Relaxed structures: F-43m SiGe(110) on R-3m NaYS2(10-14)

3 cells of SiGe(110) on 2 of NaYS2(10-14), with [1-10] along [1-210]; the film is strained by +1.2% and −3.7% in the plane and +1.3% along its normal. The learned potential PET-MAD placed the film on the substrate, for up to three pairs of terminations. DFT then relaxed up to 6 Å on each side of the interface, with the rest of the substrate held and the rest of the film rigid, and the same atoms of each slab alone.

The interface (Ge36H6Na14S28Si36Y14), relaxed in r2SCAN+rVV10:
134
Lattice="3.9587 0 0 0 15.9837 0 0 0 56" pbc="T T F"
S 1.982 6.346 6.612
S 1.982 14.338 6.612
Na 0.003 4.247 6.733
Na 0.003 12.239 6.733
S 1.98 2.053 6.81
S 1.98 10.045 6.81
Y 0.002 0.126 6.896
Y 0.002 8.118 6.896
S 0 0.292 9.536
Y 1.979 2.21 9.541
Na 1.978 6.169 9.529
S 0 8.284 9.536
Y 1.979 10.202 9.541
Na 1.978 14.161 9.529
S 3.958 4.085 9.631
S 3.958 12.077 9.631
S 1.979 2.248 12.302
S 1.979 10.239 12.302
Na 0 0.148 12.372
Y 0 4.144 12.372
S 1.979 6.041 12.443
Na 0 8.14 12.372
Y 0 12.136 12.372
S 1.979 14.033 12.443
S 0 4.208 15.114
S 0 12.2 15.114
Na 1.979 2.109 15.184
Y 1.979 6.105 15.184
Na 1.979 10.101 15.184
Y 1.979 14.097 15.184
S 0 0.01 15.255
S 0 8.002 15.255
S 1.979 6.169 17.926
S 1.979 14.161 17.926
Y 0 0.074 17.997
Na 0 4.07 17.997
Y 0 8.066 17.997
Na 0 12.062 17.997
S 1.979 1.971 18.067
S 1.979 9.963 18.067
Na 1.979 6.043 20.69
S 3.958 8.143 20.668
Na 1.978 13.941 20.743
S 3.958 0.099 20.831
Y 1.979 10.009 20.781
Y 1.979 2.029 20.877
S 3.958 3.83 20.905
S 3.958 11.958 20.933
S 1.978 6.032 23.34
S 1.978 9.93 23.427
Na 3.957 7.976 23.635
Na 3.955 15.64 23.645
Y 3.957 4.346 23.663
Y 3.957 11.717 23.684
S 1.978 2.371 23.971
S 1.977 13.57 24.348
Ge 3.952 5.858 26.244
Ge 3.957 0.467 26.286
Si 1.978 1.798 26.296
Ge 3.956 11.17 26.416
Si 1.977 12.606 26.436
Si 1.973 7.043 26.833
Ge 1.978 3.339 28.218
Ge 1.977 14.076 28.349
Si 3.957 4.698 28.381
Si 3.956 15.409 28.397
Ge 1.976 8.715 28.471
Si 3.955 10.041 28.456
Si 1.977 2.073 30.316
Si 1.976 12.727 30.343
Ge 3.956 0.729 30.385
Ge 3.956 6.009 30.372
Si 1.976 7.339 30.422
Ge 3.955 11.392 30.405
Ge 1.976 3.381 32.358
Si 3.956 4.713 32.358
Ge 1.976 8.71 32.358
Si 3.956 10.041 32.358
Ge 1.976 14.037 32.358
Si 3.956 15.369 32.358
Ge 3.956 0.718 34.338
Si 1.976 2.05 34.338
Ge 3.956 6.045 34.338
Si 1.976 7.378 34.338
Ge 3.956 11.373 34.338
Si 1.976 12.705 34.338
Ge 1.976 3.381 36.318
Si 3.956 4.713 36.318
Ge 1.976 8.71 36.318
Si 3.956 10.041 36.318
Ge 1.976 14.037 36.318
Si 3.956 15.369 36.318
Ge 3.956 0.718 38.298
Si 1.976 2.05 38.298
Ge 3.956 6.045 38.298
Si 1.976 7.378 38.298
Ge 3.956 11.373 38.298
Si 1.976 12.705 38.298
Ge 1.976 3.381 40.278
Si 3.956 4.713 40.278
Ge 1.976 8.71 40.278
Si 3.956 10.041 40.278
Ge 1.976 14.037 40.278
Si 3.956 15.369 40.278
Ge 3.956 0.718 42.258
Si 1.976 2.05 42.258
Ge 3.956 6.045 42.258
Si 1.976 7.378 42.258
Ge 3.956 11.373 42.258
Si 1.976 12.705 42.258
Ge 1.98 3.384 44.234
Si 0 4.717 44.238
Ge 1.98 8.712 44.234
Si 0 10.045 44.238
Ge 1.98 14.04 44.234
Si 0 15.373 44.238
Ge 0.002 0.721 46.212
Si 1.982 2.059 46.218
Ge 0.002 6.049 46.212
Si 1.982 7.387 46.218
Ge 0.002 11.377 46.212
Si 1.982 12.715 46.218
Ge 1.982 3.405 48.177
Si 0.003 4.722 48.187
Ge 1.982 8.733 48.177
Si 0.003 10.05 48.187
Ge 1.982 14.061 48.177
Si 0.003 15.378 48.187
H 0.004 0.325 49.355
H 1.984 2.463 49.391
H 0.004 5.652 49.355
H 1.984 7.791 49.391
H 0.004 10.98 49.355
H 1.984 13.119 49.391

The strained slab of F-43m SiGe(110) alone (Ge36H6Si36), relaxed in r2SCAN+rVV10:
78
Lattice="3.9587 0 0 0 15.9837 0 0 0 38.4" pbc="T T F"
Ge 0.124 5.613 7.44
Ge 3.937 11.174 7.718
Ge 2.986 1.197 8.057
Si 0.25 3.307 8.389
Si 1.95 12.32 8.468
Si 2.052 6.508 8.597
Ge 2.088 2.868 9.802
Si 0.048 9.926 9.804
Si 3.928 15.601 9.781
Si 3.243 5.008 9.886
Ge 2.035 8.557 9.878
Ge 1.956 14.217 9.854
Ge 0.002 11.294 11.826
Si 1.973 12.698 11.823
Ge 0.003 0.645 11.92
Ge 0.03 6.01 11.928
Si 2.011 7.355 11.935
Si 1.986 1.964 11.984
Ge 1.973 3.344 13.891
Si 3.952 4.676 13.891
Ge 1.973 8.671 13.891
Si 3.952 10.003 13.891
Ge 1.973 13.999 13.891
Si 3.952 15.331 13.891
Ge 3.952 0.68 15.871
Si 1.973 2.012 15.871
Ge 3.952 6.008 15.871
Si 1.973 7.34 15.871
Ge 3.952 11.335 15.871
Si 1.973 12.667 15.871
Ge 1.973 3.344 17.851
Si 3.952 4.676 17.851
Ge 1.973 8.671 17.851
Si 3.952 10.003 17.851
Ge 1.973 13.999 17.851
Si 3.952 15.331 17.851
Ge 3.952 0.68 19.832
Si 1.973 2.012 19.832
Ge 3.952 6.008 19.832
Si 1.973 7.34 19.832
Ge 3.952 11.335 19.832
Si 1.973 12.667 19.832
Ge 1.973 3.344 21.811
Si 3.952 4.676 21.811
Ge 1.973 8.671 21.811
Si 3.952 10.003 21.811
Ge 1.973 13.999 21.811
Si 3.952 15.331 21.811
Ge 3.952 0.68 23.792
Si 1.973 2.012 23.792
Ge 3.952 6.008 23.792
Si 1.973 7.34 23.792
Ge 3.952 11.335 23.792
Si 1.973 12.667 23.792
Ge 1.976 3.346 25.767
Si 3.955 4.679 25.771
Ge 1.976 8.674 25.767
Si 3.955 10.007 25.771
Ge 1.976 14.002 25.767
Si 3.955 15.335 25.771
Ge 3.958 0.683 27.746
Ge 3.958 6.011 27.746
Ge 3.958 11.339 27.746
Si 1.978 2.021 27.752
Si 1.978 7.349 27.752
Si 1.978 12.677 27.752
Ge 1.979 3.367 29.71
Si 0 4.684 29.721
Ge 1.979 8.695 29.71
Si 0 10.012 29.721
Ge 1.979 14.023 29.71
Si 0 15.34 29.721
H 0.001 0.287 30.888
H 1.98 2.425 30.925
H 0.001 5.614 30.888
H 1.98 7.753 30.925
H 0.001 10.942 30.888
H 1.98 13.081 30.925
